Relaxed point defects in BNC14Si16 (I-42m)

Each is one defect in a periodic cell, named by the atoms that it adds and removes. Nearby atoms may have rearranged, and its site needn't be the most stable one. Unless it was free, the lattice is the bulk crystal's, which may come from another functional.

One interstitial N atom (B4C56N5Si64, charge +1), loosely relaxed in r2SCAN:
129
Lattice="-8.7285 8.7285 0 8.7285 8.7285 0 0 8.7285 -8.7437" pbc="T T T"
C 2.214 10.972 -8.729
N 4.368 13.107 -8.732
C 2.215 15.256 -8.734
C 6.52 15.254 -8.735
C -2.21 19.683 -8.737
Si -1.087 12.016 -7.658
Si -5.459 16.375 -7.664
Si 3.267 16.415 -7.68
Si -3.262 18.524 -7.679
Si 5.458 18.571 -7.664
Si -1.078 20.74 -7.659
Si 1.087 22.925 -7.659
Si 1.106 9.848 -7.638
Si 3.287 12.007 -7.627
Si -3.265 14.206 -7.638
Si 1.099 14.202 -7.639
Si 5.457 14.207 -7.632
Si -1.099 16.353 -7.646
Si 7.627 16.372 -7.64
Si 1.101 18.579 -7.646
Si 3.259 20.734 -7.637
C -2.173 13.103 -6.59
C -4.372 15.294 -6.591
C 4.365 15.357 -6.626
C -4.361 19.583 -6.624
C 4.37 19.653 -6.591
C -2.183 21.822 -6.568
C 2.174 21.842 -6.589
C -0.011 6.549 -6.536
C 2.181 8.732 -6.539
C -2.18 8.763 -6.541
C 0.015 10.947 -6.534
C 2.249 13.13 -6.506
C -0.003 15.28 -6.529
C -2.183 17.448 -6.537
C 2.183 17.489 -6.536
C 0.007 19.659 -6.533
Si 5.602 11.797 -5.577
Si 1.096 7.631 -5.483
Si 3.269 9.796 -5.468
Si -1.095 9.857 -5.482
Si -3.259 12.006 -5.478
Si -5.468 14.207 -5.479
Si -1.092 14.189 -5.461
Si 7.641 14.198 -5.453
Si 3.218 14.434 -5.506
Si -3.275 16.365 -5.463
Si 1.071 16.403 -5.483
Si 5.464 16.42 -5.474
Si -1.067 18.531 -5.487
Si 3.275 18.571 -5.466
Si 1.093 20.748 -5.464
Si 1.09 12.014 -5.442
C -0.001 4.379 -4.376
C 2.151 6.587 -4.372
C -2.104 6.655 -4.384
N -0.005 8.739 -4.369
C 4.364 8.732 -4.372
C -4.363 8.757 -4.371
C 2.092 10.816 -4.384
C -2.151 10.901 -4.37
B 4.363 12.552 -4.374
B -4.363 13.108 -4.372
C 0.004 13.108 -4.368
N 4.367 13.939 -4.372
C -2.148 15.314 -4.373
C 2.105 15.384 -4.361
N 0.006 17.467 -4.375
C -2.092 19.545 -4.36
C 2.152 19.63 -4.375
Si 1.094 5.462 -3.284
Si 3.277 7.636 -3.279
Si -1.07 7.675 -3.261
Si -3.273 9.843 -3.278
Si 1.067 9.803 -3.256
Si 5.461 9.795 -3.277
Si -5.467 12.006 -3.266
Si -1.092 12.02 -3.28
Si 7.64 12.014 -3.303
Si -3.258 14.206 -3.265
Si 1.089 14.198 -3.29
Si -1.096 16.36 -3.261
Si 3.266 16.419 -3.27
Si 1.096 18.586 -3.262
Si 3.127 11.798 -3.169
Si 5.513 14.435 -3.236
C -0.013 2.22 -2.21
C 2.173 4.375 -2.155
C 0.005 6.553 -2.215
C 4.373 6.563 -2.152
C 2.184 8.719 -2.208
C -6.547 8.763 -2.204
C -2.181 8.76 -2.207
C -4.37 10.923 -2.153
C -0.007 10.932 -2.21
C -2.172 13.114 -2.154
C 2.184 13.093 -2.176
C 6.482 13.13 -2.237
C 0.012 15.279 -2.21
C -2.18 17.461 -2.204
C -4.363 6.629 -2.117
C 4.362 10.856 -2.123
Si 1.089 3.289 -1.084
Si -1.097 5.476 -1.105
Si 3.265 5.476 -1.106
Si 1.101 7.625 -1.097
Si 5.46 7.647 -1.081
Si -3.264 7.686 -1.064
Si -5.457 9.842 -1.079
Si 3.264 9.795 -1.066
Si 7.624 9.85 -1.106
Si -1.1 9.85 -1.098
Si -3.259 12.005 -1.107
Si 1.08 12.012 -1.084
Si 5.441 12.008 -1.118
Si -1.086 14.198 -1.086
Si 3.273 14.207 -1.113
Si 1.103 16.372 -1.103
B 0 0.021 0
C -2.214 2.245 -0.015
N -4.367 4.379 -0.012
C -0.001 4.383 0
C -2.212 6.528 -0.008
C -4.369 8.744 -0.001
B 0.001 8.739 0
C 4.372 8.745 0.001
C 2.211 10.953 -0.007
C -0.001 13.107 -0.001
C 2.21 15.254 -0.01

One interstitial N atom (B4C56N5Si64, charge +3), loosely relaxed in r2SCAN:
129
Lattice="-8.7285 8.7285 0 8.7285 8.7285 0 0 8.7285 -8.7437" pbc="T T T"
C 2.211 10.972 -8.735
N 4.368 13.112 -8.736
C 2.217 15.259 -8.737
C 6.522 15.258 -8.739
C -2.21 19.683 -8.74
Si -1.086 12.019 -7.654
Si 3.277 12.018 -7.654
Si 1.087 14.211 -7.653
Si 5.46 14.207 -7.656
Si -5.461 16.376 -7.656
Si 3.264 16.414 -7.678
Si -3.25 18.515 -7.689
Si 5.461 18.576 -7.658
Si -1.063 20.73 -7.675
Si 1.09 22.929 -7.653
Si 1.104 9.852 -7.64
Si -3.261 14.208 -7.627
Si -1.097 16.355 -7.644
Si 7.628 16.375 -7.643
Si 1.104 18.573 -7.64
Si 3.261 20.735 -7.628
C -2.171 13.104 -6.587
C -4.372 15.296 -6.59
C 4.379 15.339 -6.609
C -4.372 19.608 -6.612
C 4.371 19.653 -6.589
C -2.186 21.823 -6.574
C 2.174 21.845 -6.589
C -0.013 6.552 -6.535
C 2.18 8.74 -6.537
C -2.18 8.762 -6.541
C 0.019 10.949 -6.529
C 2.239 13.127 -6.523
C -0.002 15.281 -6.525
C -2.187 17.452 -6.532
C 2.188 17.485 -6.53
C 0.007 19.66 -6.528
Si 5.653 11.763 -5.66
Si 3.177 14.432 -5.56
Si 1.1 7.63 -5.484
Si 3.27 9.782 -5.465
Si -1.1 9.863 -5.485
Si -3.261 12.009 -5.476
Si -5.466 14.207 -5.477
Si -1.098 14.192 -5.459
Si 7.655 14.196 -5.456
Si -3.277 16.359 -5.461
Si 1.074 16.401 -5.484
Si 5.463 16.436 -5.472
Si -1.059 18.524 -5.494
Si 3.277 18.579 -5.463
Si 1.102 20.753 -5.463
Si 1.078 12.029 -5.448
C 0.001 4.382 -4.377
C -2.129 6.634 -4.389
C 2.151 6.588 -4.373
N -0.002 8.744 -4.373
C 4.365 8.733 -4.372
C -4.363 8.761 -4.372
C -2.15 10.904 -4.369
C 2.122 10.852 -4.38
B 4.358 12.519 -4.375
B -4.363 13.11 -4.372
C 0.002 13.111 -4.367
N 4.368 13.821 -4.373
C -2.149 15.317 -4.371
C 2.131 15.362 -4.355
N 0.003 17.473 -4.371
C -2.124 19.583 -4.364
C 2.152 19.632 -4.374
Si 1.1 5.464 -3.284
Si 3.278 7.63 -3.282
Si -1.073 7.673 -3.26
Si 5.459 9.783 -3.278
Si -3.275 9.85 -3.281
Si -5.466 12.009 -3.268
Si -1.1 12.024 -3.281
Si 7.652 12.029 -3.296
Si -3.26 14.207 -3.267
Si 1.075 14.196 -3.288
Si -1.099 16.359 -3.26
Si 3.267 16.435 -3.272
Si 1.101 18.591 -3.259
Si 1.059 9.794 -3.25
Si 5.554 14.431 -3.184
Si 3.076 11.76 -3.084
C 2.172 4.375 -2.158
C 0.003 6.553 -2.219
C 4.374 6.568 -2.154
C 2.188 8.723 -2.212
C -6.546 8.762 -2.203
C -2.187 8.756 -2.214
C -4.369 10.925 -2.155
C -0.006 10.931 -2.215
C 8.711 10.949 -2.215
C -2.173 13.116 -2.155
C 2.187 13.093 -2.17
C 6.492 13.126 -2.22
C 0.015 15.281 -2.209
C -2.178 17.469 -2.207
C -4.377 6.61 -2.136
C 4.373 10.879 -2.131
Si 1.088 3.291 -1.09
Si -1.086 5.483 -1.091
Si 3.262 5.48 -1.117
Si 1.099 7.626 -1.099
Si 5.462 7.648 -1.088
Si -3.263 7.685 -1.066
Si -5.459 9.848 -1.086
Si -1.103 9.844 -1.104
Si 3.251 9.786 -1.054
Si 7.626 9.852 -1.104
Si -3.26 12.007 -1.116
Si 1.064 12.001 -1.069
Si 5.452 12.018 -1.09
Si -1.088 14.201 -1.091
Si 3.27 14.206 -1.089
Si 1.103 16.375 -1.102
B 0.001 0.024 -0.001
C -2.21 2.243 -0.01
N -4.367 4.383 -0.008
C 0 4.381 0
C -6.52 6.53 -0.005
C -2.216 6.531 -0.007
C -4.377 8.745 -0.001
B 0.001 8.741 0
C 4.378 8.745 0.001
C 2.211 10.954 -0.004
C 0 13.116 0

One interstitial N atom (B4C56N5Si64, charge -1), loosely relaxed in r2SCAN:
129
Lattice="-8.7285 8.7285 0 8.7285 8.7285 0 0 8.7285 -8.7437" pbc="T T T"
N -4.358 13.093 -8.739
C 0.01 13.089 -8.736
C -2.213 15.236 -8.724
C 2.231 15.231 -8.71
C -4.357 17.459 -8.739
B 0.007 17.455 -8.725
C 4.372 17.451 -8.737
C -2.216 19.677 -8.713
C 2.228 19.677 -8.722
N -4.358 21.819 -8.739
C 0.003 21.818 -8.74
Si 1.122 9.842 -7.663
Si -1.078 12.018 -7.682
Si 7.617 16.336 -7.667
Si -5.428 16.371 -7.681
Si 5.44 18.54 -7.685
Si 1.091 22.886 -7.683
Si 3.27 11.987 -7.63
Si -3.262 14.187 -7.62
Si 1.097 14.168 -7.639
Si 5.474 14.19 -7.63
Si -1.101 16.346 -7.626
Si 3.291 16.364 -7.639
Si -3.276 18.542 -7.639
Si 1.114 18.563 -7.627
Si -1.081 20.735 -7.641
Si 3.275 20.724 -7.62
C 0.007 10.977 -6.613
C -2.168 13.082 -6.585
C 2.184 13.084 -6.568
C -4.369 15.281 -6.584
C 4.378 15.278 -6.57
C -6.474 17.456 -6.611
C 6.482 17.453 -6.621
C -4.364 19.63 -6.569
C 4.38 19.631 -6.585
C -2.168 21.823 -6.571
C 2.182 21.83 -6.584
C 0.005 23.931 -6.62
C 0.001 15.26 -6.518
C -2.19 17.448 -6.516
C 2.2 17.462 -6.518
C 0.013 19.651 -6.516
Si 1.12 7.604 -5.656
Si -1.128 9.854 -5.66
Si 3.258 9.796 -5.457
Si -3.244 11.975 -5.47
Si 1.08 11.975 -5.457
Si 5.47 11.99 -5.471
Si -5.476 14.207 -5.468
Si -1.087 14.166 -5.453
Si 3.274 14.187 -5.471
Si 7.662 14.201 -5.46
Si 1.11 16.35 -5.473
Si -3.283 16.359 -5.451
Si 5.487 16.379 -5.459
Si 3.294 18.547 -5.454
Si -1.098 18.558 -5.473
Si 1.101 20.742 -5.452
N -0.029 8.712 -5.069
C 0.007 4.373 -4.366
C 2.118 6.612 -4.393
C -4.347 8.727 -4.369
C 4.36 8.727 -4.364
C -2.112 10.844 -4.392
B -4.359 13.091 -4.377
C 0.007 13.081 -4.366
B 4.372 13.091 -4.357
C -2.149 15.299 -4.369
C 2.162 15.299 -4.365
N 0.006 17.456 -4.367
C -2.15 19.612 -4.363
C 2.163 19.611 -4.37
C -2.105 6.61 -4.341
C 2.125 10.843 -4.341
N 0.051 8.696 -3.666
Si 1.081 5.474 -3.272
Si 3.255 7.65 -3.273
Si -3.244 9.797 -3.277
Si 5.448 9.818 -3.279
Si -5.456 11.99 -3.263
Si -1.067 11.976 -3.276
Si 3.257 11.975 -3.263
Si 7.641 12.013 -3.28
Si -3.26 14.188 -3.263
Si 1.101 14.167 -3.28
Si 5.488 14.206 -3.265
Si -1.097 16.35 -3.261
Si 3.295 16.358 -3.283
Si 1.111 18.557 -3.261
Si -1.107 7.601 -3.077
Si 1.14 9.849 -3.073
C 2.182 4.366 -2.163
C 4.365 6.55 -2.163
C -4.351 10.901 -2.164
C -2.171 13.084 -2.165
C 0.012 15.259 -2.215
C 2.204 17.449 -2.216
C -2.187 17.461 -2.215
C 0.001 19.65 -2.217
C -2.169 4.374 -2.149
C 0.007 6.473 -2.112
C -4.347 6.554 -2.149
C -2.24 8.728 -2.124
C 2.261 8.725 -2.11
C 4.362 10.903 -2.148
C 0.006 10.976 -2.123
C 2.18 13.081 -2.148
Si 1.095 3.279 -1.093
Si 3.268 5.462 -1.103
Si -3.286 7.642 -1.053
Si 1.125 7.607 -1.065
Si 5.451 7.636 -1.093
Si -5.439 9.815 -1.093
Si -1.108 9.842 -1.071
Si 7.627 9.834 -1.107
Si -3.256 11.987 -1.103
Si 1.091 12.017 -1.051
Si 5.466 11.996 -1.114
Si -1.084 14.168 -1.094
Si 3.275 14.187 -1.114
Si 1.115 16.346 -1.108
Si -1.077 5.428 -1.049
Si 3.303 9.811 -1.047
C -6.499 10.949 -0.02
C 6.514 10.949 -0.012
C -2.217 15.231 -0.023
C 2.226 15.236 -0.01
B 0.006 17.455 -0.009

One interstitial N atom (B4C56N5Si64, charge -3), loosely relaxed in r2SCAN:
129
Lattice="-8.7285 8.7285 0 8.7285 8.7285 0 0 8.7285 -8.7437" pbc="T T T"
C -6.523 15.245 -8.738
C -2.216 15.236 -8.733
C -4.391 17.454 -8.725
B 0.019 17.458 -8.732
C -2.21 19.679 -8.732
Si 1.089 14.178 -7.66
Si -5.467 16.379 -7.653
Si 7.615 16.366 -7.664
Si -3.279 18.545 -7.665
Si 5.437 18.545 -7.699
Si -1.095 20.731 -7.659
Si 1.095 9.835 -7.624
Si -1.086 11.986 -7.643
Si 3.262 11.996 -7.643
Si -3.26 14.192 -7.637
Si 5.461 14.209 -7.619
Si -1.101 16.351 -7.646
Si 3.284 16.362 -7.646
Si 1.109 18.557 -7.639
Si 3.257 20.722 -7.636
Si 1.072 22.924 -7.645
C 6.504 17.47 -6.73
C -2.178 13.103 -6.599
C 2.174 13.099 -6.586
C -4.375 15.283 -6.59
C 4.366 15.29 -6.583
C -4.358 19.635 -6.588
C 4.361 19.643 -6.596
C -2.171 21.807 -6.596
C 2.169 21.833 -6.59
C -0.014 6.553 -6.516
C -0.005 10.907 -6.516
C -0.005 15.267 -6.531
C -6.524 17.46 -6.54
C -2.193 17.453 -6.532
C 2.183 17.467 -6.538
C 0.008 19.651 -6.53
Si 1.127 7.649 -5.456
Si 3.272 9.824 -5.464
Si -3.274 12.034 -5.477
Si 1.086 11.994 -5.462
Si 5.462 11.998 -5.479
Si -5.478 14.198 -5.471
Si -1.089 14.172 -5.463
Si 3.275 14.209 -5.488
Si -3.282 16.361 -5.463
Si 1.11 16.353 -5.485
Si 3.267 18.541 -5.457
Si -1.101 18.561 -5.483
Si 1.1 20.735 -5.454
Si -1.202 9.782 -5.425
Si 7.632 14.151 -5.447
Si 5.573 16.456 -5.375
C 2.168 6.564 -4.374
N -2.059 8.721 -4.376
N 0.261 8.731 -4.368
C 4.365 8.731 -4.371
C 2.169 10.897 -4.369
C -2.166 11.085 -4.394
C -8.708 13.079 -4.372
B -4.391 13.112 -4.374
C 0.02 13.11 -4.371
B 4.337 13.077 -4.372
C -2.153 15.304 -4.374
C 2.148 15.3 -4.369
N -0.002 17.46 -4.373
C 4.245 17.46 -4.375
C -2.154 19.614 -4.37
C 2.148 19.617 -4.377
C 6.562 15.101 -4.348
Si -3.153 9.727 -3.372
Si 1.087 5.461 -3.279
Si 3.273 7.63 -3.28
Si -1.195 7.676 -3.32
Si 1.129 9.809 -3.283
Si 5.448 9.824 -3.28
Si -5.452 11.975 -3.26
Si -1.096 12.035 -3.296
Si 3.25 11.99 -3.274
Si 7.64 12.015 -3.281
Si -3.267 14.188 -3.266
Si 1.1 14.181 -3.29
Si 5.454 14.152 -3.268
Si -1.1 16.355 -3.262
Si 3.27 16.371 -3.293
Si 1.112 18.561 -3.261
C 2.173 4.357 -2.158
C -4.363 6.549 -2.15
C -0.001 6.549 -2.223
C 4.37 6.553 -2.154
C 2.208 8.727 -2.202
C -4.357 10.895 -2.169
C -0.011 10.911 -2.226
C 4.353 10.908 -2.156
C 2.167 13.087 -2.154
C 0.008 15.269 -2.214
C 2.188 17.449 -2.209
C -2.19 17.465 -2.212
C -0.005 19.648 -2.215
C -2.181 4.357 -2.146
C -2.174 13.111 -2.15
C -2.216 8.722 -2.017
Si 1.089 3.274 -1.083
Si -1.086 5.467 -1.102
Si 3.262 5.457 -1.103
Si 1.097 7.621 -1.119
Si 5.449 7.641 -1.079
Si -5.442 9.822 -1.101
Si -1.109 9.821 -1.078
Si 3.261 9.809 -1.091
Si 7.627 9.835 -1.097
Si -3.267 11.975 -1.125
Si 1.071 11.992 -1.098
Si 5.467 11.995 -1.107
Si -1.096 14.184 -1.086
Si 3.258 14.197 -1.11
Si 1.11 16.36 -1.105
Si -3.285 7.643 -1.048
C 2.211 2.21 -0.001
C -0.007 4.365 0.001
C 2.209 6.518 0
B -8.712 8.73 -0.011
C 4.335 8.734 -0.022
C 2.205 10.947 -0.006
C 6.51 10.954 -0.013
N -4.363 13.093 -0.002
C -0.003 13.098 0.001
N 4.359 13.097 -0.001
C -2.21 15.239 -0.012

One interstitial N atom (B4C56N5Si64, charge +2, atomic moments summing to 0.7 μB), loosely relaxed in r2SCAN:
129
Lattice="-8.7285 8.7285 0 8.7285 8.7285 0 0 8.7285 -8.7437" pbc="T T T"
C 2.213 10.972 -8.732
N 4.369 13.108 -8.734
C 2.216 15.257 -8.736
C 6.521 15.256 -8.738
C 4.375 17.472 -8.742
C -2.21 19.681 -8.739
Si -1.086 12.018 -7.656
Si -5.46 16.376 -7.659
Si 3.266 16.413 -7.68
Si -3.258 18.519 -7.683
Si 5.459 18.574 -7.662
Si -1.071 20.734 -7.667
Si 1.088 22.927 -7.655
Si 1.105 9.85 -7.638
Si 3.284 12.01 -7.64
Si -3.263 14.206 -7.633
Si 1.092 14.207 -7.647
Si 5.46 14.205 -7.645
Si -1.098 16.354 -7.645
Si 7.628 16.373 -7.642
Si 1.102 18.574 -7.643
Si 3.26 20.733 -7.634
C -2.172 13.103 -6.588
C -4.372 15.294 -6.591
C 4.374 15.347 -6.618
C -4.364 19.594 -6.619
C 4.371 19.653 -6.59
C -2.184 21.82 -6.572
C 2.174 21.843 -6.589
C -0.012 6.551 -6.534
C 2.181 8.736 -6.538
C -2.179 8.764 -6.542
C 0.017 10.949 -6.531
C 2.244 13.127 -6.515
C -0.002 15.28 -6.526
C -2.185 17.449 -6.535
C 2.186 17.486 -6.533
C 0.007 19.659 -6.531
Si 5.616 11.788 -5.61
Si 1.099 7.63 -5.484
Si 3.271 9.79 -5.466
Si -1.096 9.861 -5.483
Si -3.26 12.007 -5.477
Si -5.467 14.207 -5.478
Si -1.095 14.19 -5.46
Si 7.648 14.195 -5.457
Si 3.191 14.437 -5.541
Si -3.276 16.362 -5.463
Si 1.072 16.403 -5.483
Si 5.465 16.43 -5.474
Si -1.064 18.527 -5.49
Si 3.275 18.575 -5.465
Si 1.096 20.75 -5.464
Si 1.086 12.02 -5.443
C -0.001 4.38 -4.376
C -2.117 6.644 -4.387
C 2.151 6.587 -4.372
N -0.003 8.741 -4.372
C 4.365 8.731 -4.372
C -4.364 8.759 -4.372
C 2.109 10.834 -4.38
C -2.15 10.903 -4.369
B 4.364 12.549 -4.373
B -4.363 13.109 -4.372
C 0.003 13.109 -4.368
N 4.365 13.895 -4.372
C -2.149 15.315 -4.372
C 2.118 15.373 -4.357
N 0.004 17.47 -4.372
C -2.108 19.563 -4.364
C 2.151 19.631 -4.375
Si 1.097 5.462 -3.284
Si 3.277 7.634 -3.281
Si -1.07 7.675 -3.261
Si -3.274 9.847 -3.279
Si 1.065 9.799 -3.254
Si 5.459 9.79 -3.278
Si -5.467 12.007 -3.267
Si -1.095 12.022 -3.28
Si 7.644 12.02 -3.301
Si -3.26 14.207 -3.266
Si 1.082 14.195 -3.287
Si -1.098 16.359 -3.26
Si 3.265 16.43 -3.27
Si 1.098 18.589 -3.261
Si 5.539 14.437 -3.202
Si 3.113 11.788 -3.135
C 2.173 4.375 -2.156
C 0.004 6.552 -2.218
C 4.373 6.565 -2.153
C 2.186 8.721 -2.21
C -6.548 8.764 -2.202
C -2.185 8.757 -2.211
C -4.37 10.924 -2.155
C -0.006 10.93 -2.213
C 8.712 10.949 -2.213
C -2.173 13.114 -2.155
C 2.185 13.092 -2.172
C 6.486 13.127 -2.228
C 0.013 15.279 -2.21
C -2.18 17.465 -2.206
C -4.373 6.619 -2.126
C 4.366 10.866 -2.125
Si 1.088 3.29 -1.088
Si -1.091 5.479 -1.097
Si 3.264 5.477 -1.111
Si 1.1 7.626 -1.099
Si 5.461 7.647 -1.085
Si -3.265 7.685 -1.065
Si -5.458 9.845 -1.082
Si -1.1 9.846 -1.1
Si 3.259 9.791 -1.061
Si 7.625 9.85 -1.106
Si -3.259 12.005 -1.11
Si 1.072 12.005 -1.076
Si 5.445 12.01 -1.104
Si -1.087 14.198 -1.089
Si 3.269 14.205 -1.099
Si 1.102 16.373 -1.102
B 0.001 0.023 0
C -2.211 2.244 -0.012
N -4.368 4.38 -0.01
C 0.001 4.382 0
C -6.52 6.528 -0.006
C -2.215 6.529 -0.007
C -4.373 8.743 -0.002
B 0.001 8.739 0
C 2.211 10.952 -0.005
C 0.001 13.111 0

One interstitial N atom (B4C56N5Si64, charge -2, atomic moments summing to 0.7 μB), relaxed in r2SCAN:
129
Lattice="-8.7285 8.7285 0 8.7285 8.7285 0 0 8.7285 -8.7437" pbc="T T T"
C -6.523 15.247 -8.738
C -2.216 15.23 -8.725
C -4.389 17.456 -8.719
B 0.015 17.455 -8.729
C -2.211 19.685 -8.725
Si 1.087 14.179 -7.658
Si 3.275 16.369 -7.654
Si 7.617 16.359 -7.679
Si -3.277 18.547 -7.656
Si 5.436 18.549 -7.714
Si -1.093 20.737 -7.652
Si 1.104 9.828 -7.632
Si -1.084 11.983 -7.649
Si 3.263 11.996 -7.64
Si -3.261 14.182 -7.629
Si 5.459 14.209 -7.627
Si -1.102 16.348 -7.639
Si -5.463 16.375 -7.65
Si 1.105 18.56 -7.638
Si 3.255 20.721 -7.638
Si 1.076 22.923 -7.648
C 6.501 17.466 -6.733
C -2.177 13.08 -6.588
C 2.174 13.099 -6.586
C -4.372 15.277 -6.586
C 4.36 15.296 -6.587
C -4.354 19.642 -6.584
C 4.357 19.632 -6.6
C -2.17 21.824 -6.588
C 2.17 21.833 -6.589
C -0.007 6.563 -6.524
C 0.002 10.901 -6.523
C -0.009 15.261 -6.528
C -6.517 17.462 -6.54
C -2.193 17.452 -6.529
C 2.176 17.465 -6.538
C 0.005 19.654 -6.528
Si 1.144 7.643 -5.459
Si -1.155 9.745 -5.474
Si 3.281 9.826 -5.463
Si -3.274 11.992 -5.483
Si 1.09 11.992 -5.463
Si 5.468 12.004 -5.477
Si -5.466 14.187 -5.471
Si -1.093 14.165 -5.46
Si 3.269 14.21 -5.487
Si 7.637 14.184 -5.457
Si -3.28 16.359 -5.461
Si 1.101 16.351 -5.483
Si 3.249 18.547 -5.46
Si -1.102 18.562 -5.482
Si 1.09 20.744 -5.455
Si 5.505 16.47 -5.426
C 0.006 4.371 -4.373
C 2.179 6.556 -4.373
N -2.038 8.723 -4.371
N 0.272 8.73 -4.369
C 4.368 8.731 -4.371
C 2.179 10.904 -4.37
C -2.17 10.99 -4.38
B -4.372 13.09 -4.374
C 0.006 13.09 -4.371
B 4.356 13.099 -4.371
C 6.559 15.199 -4.364
C -2.152 15.3 -4.374
C 2.138 15.294 -4.37
N -0.004 17.46 -4.373
C 4.234 17.46 -4.375
C -2.153 19.618 -4.37
C 2.139 19.623 -4.376
Si 1.091 5.464 -3.279
Si 3.282 7.628 -3.28
Si -1.148 7.713 -3.271
Si -3.218 9.712 -3.323
Si 1.146 9.814 -3.281
Si 5.449 9.826 -3.282
Si -5.459 11.974 -3.26
Si -1.091 12.003 -3.287
Si 3.262 12 -3.273
Si 7.636 12.022 -3.284
Si -3.261 14.181 -3.268
Si 1.09 14.172 -3.289
Si 5.454 14.195 -3.262
Si -1.101 16.353 -3.264
Si 3.252 16.365 -3.288
Si 1.102 18.563 -3.261
C -2.18 4.38 -2.157
C 2.173 4.358 -2.159
C 4.375 6.546 -2.159
C 0.006 6.555 -2.218
C 2.214 8.726 -2.203
C -4.366 10.889 -2.162
C -0.005 10.9 -2.22
C 4.356 10.913 -2.159
C -2.172 13.094 -2.157
C 2.168 13.087 -2.155
C 0.005 15.264 -2.216
C -2.19 17.466 -2.215
C 2.181 17.452 -2.208
C -0.009 19.655 -2.218
C -4.369 6.56 -2.145
C -2.22 8.725 -2.011
Si 1.087 3.274 -1.085
Si -1.083 5.47 -1.096
Si 3.263 5.458 -1.106
Si 1.105 7.627 -1.112
Si 5.451 7.639 -1.088
Si -5.451 9.816 -1.092
Si -1.108 9.827 -1.064
Si 3.266 9.813 -1.095
Si 7.626 9.838 -1.105
Si -3.269 11.975 -1.118
Si 1.075 11.991 -1.095
Si 5.466 12.005 -1.116
Si -1.094 14.176 -1.093
Si 3.255 14.196 -1.107
Si 1.105 16.356 -1.106
Si -3.288 7.639 -1.032
C 2.211 2.213 -0.001
C -0.006 4.365 0
N 4.364 4.365 -0.001
C 2.21 6.516 0.001
B -8.715 8.733 -0.015
C 4.338 8.732 -0.027
C 2.206 10.944 -0.006
C 6.511 10.96 -0.021
C -0.002 13.097 0
N 4.359 13.096 -0.001
C -2.211 15.233 -0.02

Si in place of one B atom (B3C56N4Si65, charge +1), loosely relaxed in r2SCAN:
128
Lattice="-8.7285 8.7285 0 8.7285 8.7285 0 0 8.7285 -8.7437" pbc="T T T"
Si -1.093 12.007 -7.66
Si 1.081 14.181 -7.66
Si -5.45 16.364 -7.661
Si 3.262 16.364 -7.661
Si -3.274 18.537 -7.66
Si 5.437 18.537 -7.66
Si -1.092 20.717 -7.661
Si 1.081 22.893 -7.661
Si 3.281 12.008 -7.64
Si -3.267 14.189 -7.639
Si 5.437 14.164 -7.638
Si -1.109 16.347 -7.645
Si 1.097 18.554 -7.645
Si 3.256 20.712 -7.64
Si 1.227 9.956 -7.52
Si 7.486 16.214 -7.517
C -2.18 13.082 -6.591
C 2.171 13.096 -6.591
C -4.376 15.277 -6.592
C 4.349 15.276 -6.591
C -4.362 19.627 -6.59
C 4.363 19.628 -6.59
C -2.18 21.806 -6.591
C 2.171 21.822 -6.591
C 2.21 8.727 -6.507
C -0.003 10.941 -6.507
C 8.717 15.234 -6.507
C -0.013 15.261 -6.536
C -2.198 17.444 -6.535
C 6.503 17.447 -6.507
C 2.183 17.459 -6.535
C 0.001 19.643 -6.534
Si 1.093 7.622 -5.471
Si -1.107 9.822 -5.472
Si -3.267 11.983 -5.482
Si 5.462 11.982 -5.482
Si -5.473 14.19 -5.482
Si -1.099 14.173 -5.467
Si 3.255 14.189 -5.482
Si 1.096 16.348 -5.49
Si -3.284 16.355 -5.467
Si 3.271 18.543 -5.468
Si -1.109 18.553 -5.491
Si 1.088 20.728 -5.467
Si 3.292 9.815 -5.447
Si 1.089 12.02 -5.447
Si 7.627 14.152 -5.446
Si 5.423 16.353 -5.446
C -2.16 6.569 -4.378
C 2.147 6.57 -4.376
N -0.007 8.725 -4.379
C -2.161 10.878 -4.375
C 2.148 10.877 -4.378
B -4.37 13.088 -4.378
C -0.01 13.088 -4.378
B 4.358 13.087 -4.378
C -2.159 15.298 -4.381
C 2.148 15.297 -4.378
C -4.37 17.448 -4.378
N -0.005 17.453 -4.377
C 4.358 17.456 -4.378
C -2.161 19.606 -4.377
C 2.148 19.606 -4.381
C -0.002 21.816 -4.378
Si 1.087 5.445 -3.289
Si -1.108 7.62 -3.266
Si 3.272 7.627 -3.289
Si -3.283 9.814 -3.289
Si 1.097 9.824 -3.265
Si 5.424 9.815 -3.309
Si -5.473 11.984 -3.274
Si -1.1 12 -3.289
Si 3.254 11.982 -3.274
Si 7.627 12.02 -3.309
Si -3.267 14.19 -3.274
Si 1.089 14.151 -3.309
Si 5.462 14.189 -3.274
Si -1.105 16.351 -3.285
Si 3.293 16.353 -3.31
Si 1.094 18.55 -3.284
C -2.183 4.368 -2.165
C 2.168 4.354 -2.165
C -4.361 6.548 -2.164
C 0.001 6.533 -2.221
C 4.363 6.547 -2.164
C -2.195 8.73 -2.221
C 2.186 8.716 -2.221
C -4.375 10.899 -2.166
C -0.014 10.914 -2.222
C 4.35 10.899 -2.165
C -2.184 13.093 -2.165
C 2.168 13.078 -2.165
C -0.002 15.234 -2.249
C 2.214 17.448 -2.249
C -2.222 17.456 -2.249
C -0.009 19.67 -2.249
Si 7.489 9.956 -1.236
Si 1.229 16.215 -1.239
Si 1.081 3.278 -1.095
Si -1.093 5.453 -1.096
Si 3.255 5.46 -1.116
Si -3.274 7.636 -1.095
Si 1.097 7.618 -1.111
Si 5.437 7.635 -1.096
Si -5.449 9.809 -1.096
Si -1.109 9.825 -1.111
Si 3.262 9.809 -1.096
Si -3.268 11.983 -1.116
Si 1.08 11.988 -1.095
Si 5.435 12.008 -1.115
Si -1.093 14.163 -1.096
Si 3.28 14.163 -1.117
C -0.006 4.361 -0.006
N 4.359 4.361 -0.003
C -2.217 6.512 -0.007
C 2.205 6.512 -0.005
C -4.369 8.724 -0.006
B -0.006 8.723 -0.006
C 4.357 8.724 -0.006
C -2.218 10.935 -0.005
C 2.206 10.935 -0.007
C -6.491 10.966 -0.01
C 6.479 10.966 -0.002
C -0.006 13.087 -0.006
N 4.358 13.089 -0.009
C -2.249 15.209 -0.01
C 2.236 15.209 -0.004
Si -0.006 17.451 -0.007
